Mg2Pt5Cu (I4/mmm)

The starting structure is a guess, made by putting other elements into another crystal's structure, and relaxing or resizing it with learned potentials.

We optimised the atoms and lattice with plane-wave r2SCAN in our DFT code, keeping the symmetry. For comparison we relaxed it with PBEsol (our DFT code).

Computing times, on virtual CPUs of a shared AMD EPYC server
Method | k-points | One run
r2SCAN (our DFT code) | 9×9×9 | 88 s on 1 CPU
PBEsol (our DFT code) | 9×9×9 | 48 s on 1 CPU
rMS-RPBEl (VASP) | 9×9×9 | not given
r2SCAN+SOC (our DFT code) | 9×9×9 | 90 s on 2 CPUs
HSE06 (our DFT code) | 7×7×7 | 49 s on 8 CPUs
One run is the wall time to compute the 8-atom cell from scratch, at fixed geometry with those k-points, plus any analysis of its bands, orbitals and charges, which differs between methods.

The resistivity is only the part that phonons cause in a perfect, ordered crystal, by the Boltzmann equation with harmonic phonons and no thermal expansion. In tests, half of 74 compounds measured 1.1 to 2 times r2SCAN's value, or 1.2 to 2.1 times PBEsol's, in part from their defects. A quarter measured more, carbides often several times as much, and a few about a third less than was computed. Spin-orbit coupling is left out, and can matter with Pt: in tests with Ta, W, Re, Ir and Pt, leaving it out put the resistivity 4 to 36% low. The mean over directions is the inverse of the mean conductivity, and is near a polycrystal's value.

data_Mg2Pt5Cu
_symmetry_space_group_name_H-M 'I4/mmm'
_symmetry_Int_Tables_number 139
_cell_length_a 5.572
_cell_length_b 5.572
_cell_length_c 7.637
_cell_angle_alpha 90
_cell_angle_beta 90
_cell_angle_gamma 90
loop_
_atom_site_label
_atom_site_fract_x
_atom_site_fract_y
_atom_site_fract_z
Mg1 0 0.5 0
Cu1 0 0 0.5
Pt1 0 0 0
Pt2 0.25 0.25 0.25

Property | Method and value
Formation energy (eV/atom) | r2SCAN gives −0.605, PBEsol gives −0.546
Volume per atom (Å³) | r2SCAN gives 14.82, PBEsol gives 14.62
Resistivity from phonons at 300 K (mean over directions), in μΩ cm | r2SCAN gives 10.1, PBEsol gives 9.7
Bulk modulus (GPa) | PBEsol gives 197

It has no band gap in r2SCAN, and the states at the Fermi level are mainly Pt d. It has none in HSE06 either.

At 0 K, r2SCAN finds no imaginary vibration in a supercell of 64 atoms.